Relaxed structures from a DFT study of CH3N(CH3)CH2CH adsorbed on Si-terminated CoSi2(111)

They can include metastable forms and reference structures, such as a clean host or a free molecule. Learned potentials proposed many of the starting structures, and made any amorphous part.

A slab (C4Co36H9NSi72), relaxed in rev-vdW-DF2 with the first 54 atoms held:
122
Lattice="11.3475 0 0 -5.6737 9.8272 0 0 0 27.5" pbc="T T F"
Si 0 2.184 6
Si 3.783 2.184 6
Si 7.565 2.184 6
Si -1.891 5.46 6
Si 1.891 5.46 6
Si 5.674 5.46 6
Si -3.782 8.735 6
Si 0 8.735 6
Si 3.783 8.735 6
Co 1.891 1.092 6.772
Co 5.674 1.092 6.772
Co 9.456 1.092 6.772
Co 0 4.368 6.772
Co 3.783 4.368 6.772
Co 7.565 4.368 6.772
Co -1.891 7.643 6.772
Co 1.891 7.643 6.772
Co 5.674 7.643 6.772
Si 0 0 7.544
Si 3.783 0 7.544
Si 7.565 0 7.544
Si -1.891 3.276 7.544
Si 1.891 3.276 7.544
Si 5.674 3.276 7.544
Si -3.783 6.552 7.544
Si 0 6.552 7.544
Si 3.783 6.552 7.544
Si 1.891 1.092 9.088
Si 5.674 1.092 9.088
Si 9.456 1.092 9.088
Si 0 4.368 9.088
Si 3.783 4.368 9.088
Si 7.565 4.368 9.088
Si -1.891 7.643 9.088
Si 1.891 7.643 9.088
Si 5.674 7.643 9.088
Co 0 0 9.861
Co 3.783 0 9.861
Co 7.565 0 9.861
Co -1.891 3.276 9.861
Co 1.891 3.276 9.861
Co 5.674 3.276 9.861
Co -3.783 6.552 9.861
Co 0 6.552 9.861
Co 3.783 6.552 9.861
Si 0 2.184 10.633
Si 3.783 2.184 10.633
Si 7.565 2.184 10.633
Si -1.891 5.46 10.633
Si 1.891 5.46 10.633
Si 5.674 5.46 10.633
Si -3.782 8.735 10.633
Si 0 8.735 10.633
Si 3.783 8.735 10.633
Si -1.855 3.255 12.194
Si 1.92 3.252 12.191
Si 5.7 3.255 12.192
Si -3.752 6.544 12.193
Si 0.035 6.532 12.19
Si 3.816 6.532 12.19
Si -5.64 9.813 12.183
Si -1.865 9.811 12.196
Si 1.925 9.81 12.192
Co 3.808 2.166 12.939
Co 7.59 2.169 12.936
Co -1.863 5.447 12.932
Co 1.923 5.441 12.942
Co 5.704 5.44 12.927
Co 0.031 8.718 12.933
Co 3.814 8.718 12.941
Co 0.029 2.161 12.957
Co -3.759 8.729 12.951
Si 5.692 1.08 13.709
Si 9.477 1.076 13.698
Si 0.025 4.349 13.693
Si 3.805 4.351 13.712
Si 7.588 4.357 13.704
Si -1.874 7.634 13.705
Si 1.913 7.629 13.703
Si 5.696 7.628 13.702
Si 1.916 1.085 13.752
Si 7.594 2.171 15.249
Si -1.866 5.453 15.246
Si 5.694 5.455 15.237
Si 0.031 8.726 15.241
Si 3.779 8.709 15.247
Si 0.041 2.153 15.28
Si 3.792 2.176 15.262
Si 1.922 5.453 15.265
Si -3.784 8.748 15.269
Co 5.699 1.095 16.014
Co 9.487 1.067 15.993
Co 0.029 4.354 15.98
Co 3.808 4.359 16.016
Co 7.584 4.364 16.006
Co -1.883 7.637 16.006
Co 1.902 7.635 16.013
Co 5.683 7.642 16
Co 1.947 1.106 16.11
Si -1.879 3.273 16.64
Si -1.822 9.798 16.638
Si 7.579 0.001 16.681
Si 5.7 3.284 16.672
Si -3.777 6.545 16.665
Si 0.002 6.543 16.666
Si 3.799 6.539 16.682
Si 1.928 3.304 16.756
Si 5.641 9.783 16.79
C 1.178 0.689 17.998
H -0.173 2.298 18.537
H -3.918 9.755 18.542
N 1.781 3.018 18.746
H 3.499 1.774 18.765
C 0.795 1.873 18.852
H 0.277 4.472 19.065
H 3.79 3.477 19.219
C 3.096 2.633 19.317
H 1.955 5.061 19.261
C 1.272 4.221 19.453
H 0.72 1.608 19.922
H 2.964 2.367 20.378
H 1.222 4.022 20.535

A slab (C4Co36H9NSi72), relaxed in rev-vdW-DF2 with the first 54 atoms held:
122
Lattice="11.3475 0 0 -5.6737 9.8272 0 0 0 27.5" pbc="T T F"
Si 0 2.184 6
Si 3.783 2.184 6
Si 7.565 2.184 6
Si -1.891 5.46 6
Si 1.891 5.46 6
Si 5.674 5.46 6
Si -3.782 8.735 6
Si 0 8.735 6
Si 3.783 8.735 6
Co 1.891 1.092 6.772
Co 5.674 1.092 6.772
Co 9.456 1.092 6.772
Co 0 4.368 6.772
Co 3.783 4.368 6.772
Co 7.565 4.368 6.772
Co -1.891 7.643 6.772
Co 1.891 7.643 6.772
Co 5.674 7.643 6.772
Si 0 0 7.544
Si 3.783 0 7.544
Si 7.565 0 7.544
Si -1.891 3.276 7.544
Si 1.891 3.276 7.544
Si 5.674 3.276 7.544
Si -3.783 6.552 7.544
Si 0 6.552 7.544
Si 3.783 6.552 7.544
Si 1.891 1.092 9.088
Si 5.674 1.092 9.088
Si 9.456 1.092 9.088
Si 0 4.368 9.088
Si 3.783 4.368 9.088
Si 7.565 4.368 9.088
Si -1.891 7.643 9.088
Si 1.891 7.643 9.088
Si 5.674 7.643 9.088
Co 0 0 9.861
Co 3.783 0 9.861
Co 7.565 0 9.861
Co -1.891 3.276 9.861
Co 1.891 3.276 9.861
Co 5.674 3.276 9.861
Co -3.783 6.552 9.861
Co 0 6.552 9.861
Co 3.783 6.552 9.861
Si 0 2.184 10.633
Si 3.783 2.184 10.633
Si 7.565 2.184 10.633
Si -1.891 5.46 10.633
Si 1.891 5.46 10.633
Si 5.674 5.46 10.633
Si -3.782 8.735 10.633
Si 0 8.735 10.633
Si 3.783 8.735 10.633
Si -1.863 3.264 12.192
Si 1.929 3.257 12.19
Si 5.706 3.26 12.182
Si -3.752 6.531 12.194
Si 0.036 6.534 12.194
Si 3.813 6.524 12.191
Si -5.641 9.813 12.19
Si -1.857 9.81 12.192
Si 1.921 9.815 12.196
Co 0.031 2.175 12.937
Co 3.817 2.166 12.944
Co 1.918 5.436 12.941
Co 5.699 5.44 12.943
Co -1.857 5.451 12.932
Co -3.754 8.722 12.937
Co 0.029 8.72 12.941
Co 3.813 8.713 12.927
Co 7.587 2.172 12.953
Si 1.914 1.081 13.708
Si 5.699 1.082 13.72
Si 9.476 1.08 13.68
Si 3.807 4.348 13.714
Si 0.016 4.353 13.724
Si 7.596 4.359 13.72
Si -1.867 7.63 13.717
Si 1.915 7.625 13.703
Si 5.696 7.625 13.703
Si -1.86 5.449 15.25
Si 5.693 5.424 15.248
Si -3.751 8.74 15.243
Si 3.813 8.709 15.236
Si 0.034 2.171 15.258
Si 3.791 2.157 15.251
Si 7.588 2.222 15.284
Si 1.913 5.417 15.258
Si 0.021 8.737 15.252
Co 1.915 1.075 16.018
Co 5.706 1.114 16.032
Co 9.481 1.074 15.96
Co -0.001 4.343 16.04
Co 3.828 4.327 16.021
Co -1.854 7.639 16.03
Co 1.911 7.61 16.003
Co 5.694 7.625 16.005
Co 7.623 4.42 16.053
Si -3.759 6.606 16.642
Si 1.916 9.793 16.596
Si 1.906 3.27 16.695
Si 0.026 6.534 16.69
Si 3.798 6.532 16.668
Si -1.861 9.824 16.695
Si 5.68 9.814 16.673
Si 9.456 3.234 16.758
Si 5.707 3.247 16.863
C 6.852 4.318 17.935
H 6.193 5.155 18.243
H 7.6 1.588 18.814
N 8.984 3.192 18.807
H 9.312 1.101 18.988
C 7.867 4.163 19.048
H -0.798 4.57 19.191
H 8.341 5.149 19.198
C 8.562 1.848 19.276
H -0.358 2.853 19.387
C -1.148 3.597 19.559
H 7.391 3.882 20.008
H 8.447 1.872 20.372
H -1.377 3.653 20.636
